Relaxed structures: P3121 GaPO4(0001) on Pnma BaCu2Se2(001)

4 cells of GaPO4(0001) on 2 of BaCu2Se2(001), with [10-10] along [010]; the film is strained by −0.4% and −1.8% in the plane and +1.0% along its normal. The learned potential PET-MAD placed the film on the substrate, for up to three pairs of terminations. DFT then relaxed up to 6 Å on each side of the interface, with the rest of the substrate held and the rest of the film rigid, and the same atoms of each slab alone.

The interface (20 Ba, 40 Cu, 24 Ga, 96 O, 24 P and 40 Se atoms), relaxed in r2SCAN+rVV10:
244
Lattice="8.3507 0 0 0 9.5107 0 0 0 64" pbc="T T F"
Se 3.151 3.125 7.543
Se 7.327 3.125 7.543
Cu 1.068 4.254 7.73
Cu 5.243 4.254 7.73
Cu 3.134 1.033 8.369
Cu 7.309 1.033 8.369
Se 1.038 6.386 8.728
Se 5.213 6.386 8.728
Cu 1.047 8.759 9.159
Cu 5.222 8.759 9.159
Cu 3.126 5.445 9.416
Cu 7.301 5.445 9.416
Se 3.133 9.28 10.249
Se 7.308 9.28 10.249
Ba 1.046 2.587 10.354
Ba 5.222 2.587 10.354
Se 3.132 4.588 11.914
Se 7.308 4.588 11.914
Ba 1.043 7.135 11.902
Ba 5.219 7.135 11.902
Cu 3.131 0.523 12.572
Cu 7.307 0.523 12.572
Se 1.044 1.514 13.348
Se 5.219 1.514 13.348
Cu 1.044 4.016 13.303
Cu 5.219 4.016 13.303
Cu 3.131 5.495 14.235
Cu 7.307 5.495 14.235
Se 3.131 7.997 14.189
Se 7.307 7.997 14.189
Cu 1.044 8.987 14.966
Cu 5.219 8.987 14.966
Se 1.044 4.961 15.591
Se 5.219 4.961 15.591
Ba 3.131 2.296 15.675
Ba 7.307 2.296 15.675
Ba 3.131 7.051 17.238
Ba 7.307 7.051 17.238
Se 1.044 0.206 17.323
Se 5.219 0.206 17.323
Cu 1.044 4.232 17.947
Cu 5.219 4.232 17.947
Cu 3.131 0.739 18.678
Cu 7.307 0.739 18.678
Se 3.131 3.241 18.724
Se 7.307 3.241 18.724
Se 1.044 6.269 19.565
Se 5.219 6.269 19.565
Cu 1.044 8.771 19.61
Cu 5.219 8.771 19.61
Cu 3.131 5.279 20.342
Cu 7.307 5.279 20.342
Se 3.131 9.305 20.966
Se 7.307 9.305 20.966
Ba 1.044 2.459 21.051
Ba 5.219 2.459 21.051
Ba 1.044 7.215 22.614
Ba 5.219 7.215 22.614
Se 3.131 4.549 22.698
Se 7.307 4.549 22.698
Cu 3.131 0.523 23.323
Cu 7.307 0.523 23.323
Se 1.044 1.514 24.1
Se 5.219 1.514 24.1
Cu 1.044 4.016 24.054
Cu 5.219 4.016 24.054
Se 3.131 7.997 24.941
Se 7.307 7.997 24.941
Cu 3.131 5.495 24.986
Cu 7.307 5.495 24.986
Cu 1.044 8.987 25.718
Cu 5.219 8.987 25.718
Se 1.044 4.961 26.342
Se 5.219 4.961 26.342
Ba 3.131 2.296 26.427
Ba 7.307 2.296 26.427
Se 1.033 0.166 28.048
Ba 7.329 7.017 28.041
Ba 3.114 7.061 28.047
Se 5.225 0.201 28.068
Cu 5.21 4.243 28.779
Cu 1.056 4.269 28.978
Se 3.118 3.158 29.35
Cu 3.022 0.658 29.419
Cu 7.375 0.733 29.372
Se 7.312 3.24 29.442
Se 5.263 6.24 30.347
Cu 5.273 8.669 30.391
Se 0.97 6.205 30.513
Cu 1.089 8.653 30.64
Cu 3.16 5.196 30.739
Cu 7.236 5.076 31.194
Ba 5.157 2.253 31.623
Se 3.196 9.155 31.598
Se 7.359 9.291 31.592
Se 3.107 4.257 32.895
Se 6.964 4.122 33.426
Ba 0.938 1.642 33.908
Ba 5.482 8.005 33.893
Ba 0.998 6.176 34.272
Ga 4.805 4.39 34.496
Ga 3.99 1.166 35.084
O 1.539 8.665 35.136
O 5.944 0.946 35.191
O 1.636 3.843 35.404
O 5.054 5.996 35.458
O 7.316 6.881 35.648
O 3.85 8.866 36.049
O 8.114 1.827 36.09
O 4.088 3.688 36.09
P 6.29 6.09 36.428
P 2.407 8.393 36.355
P 6.83 1.172 36.47
P 2.599 3.514 36.506
O 2.405 6.843 36.627
O 2.597 1.982 36.844
O 6.799 4.691 36.814
O 7.079 9.291 37.072
O 5.985 1.979 37.495
O 5.784 6.773 37.703
O 1.876 8.979 37.678
O 2.223 4.254 37.795
Ga 6.282 3.615 38.224
Ga 2.133 6.014 38.276
Ga 2.027 1.131 38.374
Ga 6.228 8.395 38.379
O 0.545 6.633 38.945
O 4.652 9.079 38.946
O 0.497 1.868 38.966
O 4.746 4.24 38.972
O 7.395 3.701 39.69
O 3.25 6.099 39.714
O 3.175 1.349 39.784
O 7.375 8.43 39.786
P 4.389 5.155 40.143
P 4.35 0.439 40.169
P 0.192 2.794 40.151
P 0.204 7.53 40.152
O 5.561 1.305 40.541
O 1.386 3.683 40.541
O 5.561 6.06 40.541
O 1.386 8.438 40.541
O 8.199 1.932 41.376
O 4.023 4.31 41.376
O 8.199 6.688 41.376
O 4.023 9.065 41.376
Ga 6.639 1.258 42.016
Ga 2.463 3.635 42.016
Ga 6.639 6.013 42.016
Ga 2.463 8.39 42.016
O 2.633 1.937 42.638
O 6.808 4.314 42.638
O 2.633 6.692 42.638
O 6.808 9.07 42.638
O 6.086 2.14 43.519
O 1.91 4.517 43.519
O 6.086 6.895 43.519
O 1.91 9.273 43.519
P 2.073 1.241 43.882
P 6.248 3.619 43.882
P 2.073 5.996 43.882
P 6.248 8.374 43.882
O 0.692 1.782 44.281
O 4.867 4.16 44.281
O 0.692 6.537 44.281
O 4.867 8.915 44.281
O 3.039 1.439 45.057
O 7.214 3.817 45.057
O 3.039 6.195 45.057
O 7.214 8.572 45.057
Ga 4.367 0.399 45.733
Ga 0.192 2.776 45.733
Ga 4.367 5.154 45.733
Ga 0.192 7.532 45.733
O 5.703 1.442 46.393
O 1.528 3.819 46.393
O 5.703 6.197 46.393
O 1.528 8.575 46.393
O 8.033 1.784 47.185
O 3.857 4.161 47.185
O 8.033 6.539 47.185
O 3.857 8.917 47.185
P 6.653 1.243 47.58
P 2.477 3.62 47.58
P 6.653 5.998 47.58
P 2.477 8.376 47.58
O 2.67 2.147 47.95
O 6.846 4.525 47.95
O 2.67 6.902 47.95
O 6.846 9.28 47.95
O 6.061 1.94 48.81
O 1.885 4.318 48.81
O 6.061 6.695 48.81
O 1.885 9.073 48.81
Ga 2.092 1.254 49.44
Ga 6.267 3.631 49.44
Ga 2.092 6.009 49.44
Ga 6.267 8.386 49.44
O 0.53 1.902 50.1
O 4.705 4.28 50.1
O 0.53 6.658 50.1
O 4.705 9.035 50.1
O 3.184 1.317 50.904
O 7.359 3.695 50.904
O 3.184 6.072 50.904
O 7.359 8.45 50.904
P 4.367 0.418 51.297
P 0.192 2.795 51.297
P 4.367 5.173 51.297
P 0.192 7.551 51.297
O 5.54 1.317 51.674
O 5.54 6.072 51.674
O 1.362 3.659 51.794
O 1.362 8.414 51.794
O 8.15 1.9 52.495
O 4.013 4.288 52.487
O 8.15 6.656 52.495
O 4.013 9.043 52.487
Ga 6.591 1.249 53.157
Ga 6.591 6.004 53.157
Ga 2.529 3.669 53.296
Ga 2.529 8.424 53.296
O 2.589 1.971 53.946
O 6.796 4.292 53.87
O 2.589 6.727 53.946
O 6.796 9.048 53.87
O 5.807 2.126 54.534
O 5.807 6.882 54.534
O 1.416 4.64 54.566
O 1.416 9.395 54.566
P 5.716 3.602 54.974
O 4.36 4.154 55.035
P 5.716 8.357 54.974
O 4.36 8.909 55.035
P 1.841 1.396 55.174
O 0.402 2.03 55.214
Ga 8.239 3.772 55.197
P 1.841 6.152 55.174
O 0.402 6.785 55.214
Ga 8.239 8.528 55.197
O 6.689 3.818 56.192
O 6.689 8.573 56.192
O 2.502 1.271 56.458
O 2.502 6.026 56.458

The strained slab of P3121 GaPO4(0001) alone (24 Ga, 96 O and 24 P atoms), relaxed in r2SCAN+rVV10:
144
Lattice="8.3507 0 0 0 9.5107 0 0 0 34.56" pbc="T T F"
O 2.171 3.675 6.538
O 2.172 8.43 6.538
O 6.371 1.365 6.867
O 6.37 6.12 6.867
Ga 4.786 1.306 7.827
P 2.836 3.706 7.825
O 4.293 4.313 7.813
Ga 4.785 6.061 7.827
P 2.837 8.462 7.825
O 4.293 9.068 7.814
P 7.302 1.122 8.104
O 0.334 1.643 8.084
P 7.302 5.878 8.104
O 0.334 6.398 8.084
O 3.224 2.171 8.375
O 3.224 6.926 8.375
O 7.197 4.402 8.523
O 7.197 9.157 8.523
O 2.094 4.25 9.072
O 2.095 9.005 9.073
O 6.206 1.82 9.183
O 6.205 6.575 9.183
Ga 2.005 1.234 9.632
Ga 2.005 5.99 9.633
Ga 6.365 3.54 9.893
Ga 6.365 8.296 9.892
O 4.812 4.187 10.548
O 4.811 8.942 10.548
O 0.597 1.823 10.595
O 0.597 6.578 10.595
O 3.245 1.231 11.124
O 3.245 5.987 11.125
O 7.437 3.672 11.332
O 7.437 8.428 11.332
P 4.391 0.383 11.69
P 0.244 2.763 11.742
P 4.39 5.139 11.69
P 0.244 7.519 11.742
O 5.572 1.301 12.112
O 1.397 3.679 12.112
O 5.572 6.056 12.112
O 1.397 8.434 12.112
O 8.21 1.929 12.947
O 4.034 4.306 12.947
O 8.21 6.684 12.947
O 4.034 9.062 12.947
Ga 6.65 1.254 13.588
Ga 2.474 3.631 13.588
Ga 6.65 6.009 13.588
Ga 2.474 8.387 13.588
O 2.644 1.933 14.21
O 6.819 4.311 14.21
O 2.644 6.688 14.21
O 6.819 9.066 14.21
O 6.097 2.136 15.091
O 1.922 4.514 15.091
O 6.097 6.891 15.091
O 1.922 9.269 15.091
P 2.084 1.237 15.453
P 6.259 3.615 15.453
P 2.084 5.992 15.453
P 6.259 8.37 15.453
O 0.703 1.778 15.853
O 4.878 4.156 15.853
O 0.703 6.534 15.853
O 4.878 8.911 15.853
O 3.05 1.435 16.629
O 7.225 3.813 16.629
O 3.05 6.191 16.629
O 7.225 8.569 16.629
Ga 4.378 0.395 17.305
Ga 0.203 2.773 17.305
Ga 4.378 5.15 17.305
Ga 0.203 7.528 17.305
O 5.714 1.438 17.965
O 1.539 3.816 17.965
O 5.714 6.193 17.965
O 1.539 8.571 17.965
O 8.044 1.78 18.757
O 3.868 4.157 18.757
O 8.044 6.535 18.757
O 3.868 8.913 18.757
P 6.664 1.239 19.152
P 2.489 3.617 19.152
P 6.664 5.994 19.152
P 2.489 8.372 19.152
O 2.681 2.143 19.522
O 6.857 4.521 19.522
O 2.681 6.899 19.522
O 6.857 9.276 19.522
O 6.072 1.936 20.381
O 1.896 4.314 20.381
O 6.072 6.691 20.381
O 1.896 9.069 20.381
Ga 2.103 1.25 21.012
Ga 6.278 3.627 21.012
Ga 2.103 6.005 21.012
Ga 6.278 8.383 21.012
O 0.541 1.898 21.672
O 4.716 4.276 21.672
O 0.541 6.654 21.672
O 4.716 9.031 21.672
O 3.195 1.313 22.476
O 7.37 3.691 22.476
O 3.195 6.068 22.476
O 7.37 8.446 22.476
P 4.378 0.414 22.869
P 0.203 2.792 22.869
P 4.378 5.169 22.869
P 0.203 7.547 22.869
O 5.551 1.313 23.246
O 5.551 6.068 23.246
O 1.373 3.655 23.366
O 1.373 8.411 23.366
O 8.161 1.897 24.067
O 4.024 4.284 24.059
O 8.161 6.652 24.067
O 4.024 9.039 24.059
Ga 6.602 1.245 24.729
Ga 6.602 6 24.729
Ga 2.54 3.665 24.868
Ga 2.54 8.421 24.868
O 6.807 4.289 25.442
O 6.807 9.044 25.442
O 2.601 1.968 25.517
O 2.601 6.723 25.517
O 5.819 2.123 26.106
O 1.427 4.636 26.138
O 5.819 6.878 26.106
O 1.427 9.391 26.138
P 5.727 3.598 26.545
P 5.727 8.353 26.545
O 4.371 4.15 26.607
O 4.371 8.905 26.607
P 1.853 1.393 26.745
P 1.853 6.148 26.745
O 0.413 2.026 26.786
Ga 8.251 3.769 26.769
O 0.413 6.781 26.786
Ga 8.251 8.524 26.769
O 6.7 3.814 27.764
O 6.7 8.569 27.764
O 2.513 1.267 28.03
O 2.513 6.022 28.03

The interface (20 Ba, 40 Cu, 24 Ga, 96 O, 24 P and 40 Se atoms), relaxed in r2SCAN+rVV10:
244
Lattice="8.3507 0 0 0 9.5107 0 0 0 64" pbc="T T F"
Se 3.129 9.407 7.689
Se 7.304 9.407 7.689
Ba 1.041 2.257 7.915
Ba 5.216 2.257 7.915
Ba 1.041 7.338 9.185
Ba 5.216 7.338 9.185
Se 3.132 4.642 9.271
Se 7.308 4.642 9.271
Cu 3.133 0.481 10.023
Cu 7.309 0.481 10.023
Cu 1.044 4.056 10.68
Cu 5.219 4.056 10.68
Se 1.045 1.542 10.84
Se 5.22 1.542 10.84
Cu 3.132 5.466 11.625
Cu 7.308 5.466 11.625
Se 3.132 7.985 11.58
Se 7.307 7.985 11.58
Cu 1.047 8.923 12.419
Cu 5.222 8.923 12.419
Se 1.044 4.961 13
Se 5.219 4.961 13
Ba 3.131 2.296 13.085
Ba 7.307 2.296 13.085
Ba 3.131 7.051 14.648
Ba 7.307 7.051 14.648
Se 1.044 0.206 14.732
Se 5.219 0.206 14.732
Cu 1.044 4.232 15.357
Cu 5.219 4.232 15.357
Cu 3.131 0.739 16.088
Cu 7.307 0.739 16.088
Se 3.131 3.241 16.134
Se 7.307 3.241 16.134
Se 1.044 6.269 16.974
Se 5.219 6.269 16.974
Cu 1.044 8.771 17.02
Cu 5.219 8.771 17.02
Cu 3.131 5.279 17.751
Cu 7.307 5.279 17.751
Se 3.131 9.305 18.376
Se 7.307 9.305 18.376
Ba 1.044 2.459 18.461
Ba 5.219 2.459 18.461
Ba 1.044 7.215 20.024
Ba 5.219 7.215 20.024
Se 3.131 4.549 20.108
Se 7.307 4.549 20.108
Cu 3.131 0.523 20.733
Cu 7.307 0.523 20.733
Se 1.044 1.514 21.51
Se 5.219 1.514 21.51
Cu 1.044 4.016 21.464
Cu 5.219 4.016 21.464
Cu 3.131 5.495 22.396
Cu 7.307 5.495 22.396
Se 3.131 7.997 22.35
Se 7.307 7.997 22.35
Cu 1.044 8.987 23.127
Cu 5.219 8.987 23.127
Ba 3.131 2.296 23.836
Ba 7.307 2.296 23.836
Se 1.044 4.961 23.752
Se 5.219 4.961 23.752
Ba 3.131 7.051 25.399
Ba 7.307 7.051 25.399
Se 1.044 0.206 25.484
Se 5.219 0.206 25.484
Cu 1.044 4.232 26.109
Cu 5.219 4.232 26.109
Cu 3.131 0.739 26.84
Cu 7.307 0.739 26.84
Se 3.131 3.241 26.886
Se 7.307 3.241 26.886
Se 1.044 6.269 27.726
Se 5.219 6.269 27.726
Cu 1.044 8.771 27.772
Cu 5.219 8.771 27.772
Cu 3.131 5.279 28.503
Cu 7.307 5.279 28.503
Se 3.124 9.317 29.061
Se 7.292 9.328 29.1
Ba 1.065 2.361 29.229
Ba 5.221 2.464 29.177
Se 3.162 4.496 30.832
Ba 1.011 7.309 30.772
Ba 5.198 7.335 30.791
Se 7.291 4.73 30.989
Cu 7.258 0.579 31.505
Cu 0.98 3.899 31.949
Se 4.973 1.472 32.122
Cu 5.298 4.029 32.225
Se 0.906 1.579 32.383
Cu 2.915 0.382 32.553
Cu 3.003 4.841 33.147
Se 3.044 7.486 33.063
Se 7.283 8.168 33.085
Cu 6.969 5.51 33.605
Cu 6.3 0.629 33.854
Ga 5.314 3.855 34.54
Cu 0.037 9.424 34.728
O 2.231 4.532 34.877
O 6.034 2.143 35.105
Ga 3.818 7.431 35.22
O 5.483 6.725 35.29
O 1.851 9.097 35.27
O 7.798 6.055 35.386
O 8.268 1.385 35.983
O 4.366 4.18 36.143
P 2.909 4.669 36.213
P 6.74 6.762 36.202
O 4.095 8.951 36.196
P 6.986 2.066 36.366
P 2.664 9.501 36.48
O 2.946 6.258 36.578
O 7.129 8.221 36.59
O 2.801 1.483 36.732
O 7.224 3.523 36.787
O 2.177 4.081 37.425
O 6.216 1.354 37.49
O 6.358 6.142 37.558
O 2.096 8.793 37.741
Ga 6.557 9.175 38.073
Ga 2.284 2.413 38.205
Ga 6.539 4.464 38.184
Ga 2.302 7.058 38.221
O 4.954 3.9 38.836
O 0.779 6.27 38.804
O 4.989 8.634 38.821
O 0.778 1.638 38.86
O 7.693 9.234 39.517
O 3.437 2.124 39.6
O 7.653 4.449 39.628
O 3.471 6.835 39.597
P 0.468 0.651 39.997
P 4.624 2.996 40.025
P 0.45 5.379 40.018
P 4.635 7.756 40.018
O 5.815 2.107 40.405
O 1.639 4.484 40.405
O 5.815 6.862 40.405
O 1.639 9.24 40.405
O 0.101 1.479 41.24
O 4.277 3.857 41.24
O 0.101 6.235 41.24
O 4.277 8.612 41.24
Ga 6.892 2.154 41.881
Ga 2.717 4.532 41.881
Ga 6.892 6.91 41.881
Ga 2.717 9.287 41.881
O 2.886 1.475 42.503
O 7.062 3.853 42.503
O 2.886 6.23 42.503
O 7.062 8.608 42.503
O 6.339 1.272 43.384
O 2.164 3.65 43.384
O 6.339 6.027 43.384
O 2.164 8.405 43.384
P 2.326 2.171 43.746
P 6.502 4.549 43.746
P 2.326 6.926 43.746
P 6.502 9.304 43.746
O 0.945 1.63 44.146
O 5.121 4.007 44.146
O 0.945 6.385 44.146
O 5.121 8.763 44.146
O 3.292 1.972 44.922
O 7.468 4.35 44.922
O 3.292 6.728 44.922
O 7.468 9.105 44.922
Ga 0.445 0.635 45.598
Ga 4.62 3.013 45.598
Ga 0.445 5.391 45.598
Ga 4.62 7.768 45.598
O 5.957 1.97 46.258
O 1.781 4.348 46.258
O 5.957 6.726 46.258
O 1.781 9.103 46.258
O 8.286 1.628 47.05
O 4.111 4.006 47.05
O 8.286 6.383 47.05
O 4.111 8.761 47.05
P 6.906 2.169 47.445
P 2.731 4.547 47.445
P 6.906 6.924 47.445
P 2.731 9.302 47.445
O 2.924 1.265 47.815
O 7.099 3.642 47.815
O 2.924 6.02 47.815
O 7.099 8.398 47.815
O 6.314 1.472 48.674
O 2.139 3.85 48.674
O 6.314 6.227 48.674
O 2.139 8.605 48.674
Ga 2.345 2.158 49.305
Ga 6.521 4.536 49.305
Ga 2.345 6.914 49.305
Ga 6.521 9.291 49.305
O 0.784 1.509 49.965
O 4.959 3.887 49.965
O 0.784 6.265 49.965
O 4.959 8.643 49.965
O 3.437 2.095 50.769
O 7.613 4.473 50.769
O 3.437 6.85 50.769
O 7.613 9.228 50.769
P 0.445 0.616 51.162
P 4.621 2.994 51.162
P 0.445 5.372 51.162
P 4.621 7.749 51.162
O 5.794 2.095 51.539
O 5.794 6.851 51.539
O 1.616 4.508 51.659
O 1.616 9.263 51.659
O 0.053 1.511 52.36
O 4.267 3.879 52.352
O 0.053 6.267 52.36
O 4.267 8.635 52.352
Ga 6.844 2.163 53.022
Ga 6.844 6.918 53.022
Ga 2.783 4.498 53.161
Ga 2.783 9.253 53.161
O 7.05 3.875 53.735
O 7.05 8.63 53.735
O 2.843 1.44 53.81
O 2.843 6.196 53.81
O 6.061 1.286 54.399
O 1.669 3.527 54.431
O 6.061 6.041 54.399
O 1.669 8.283 54.431
P 5.97 4.566 54.838
P 5.97 9.321 54.838
O 4.614 4.013 54.9
O 4.614 8.769 54.9
P 2.095 2.015 55.038
P 2.095 6.771 55.038
O 0.656 1.382 55.079
Ga 0.142 4.395 55.062
O 0.656 6.137 55.079
Ga 0.142 9.15 55.062
O 6.942 4.349 56.057
O 6.942 9.105 56.057
O 2.755 2.141 56.323
O 2.755 6.896 56.323
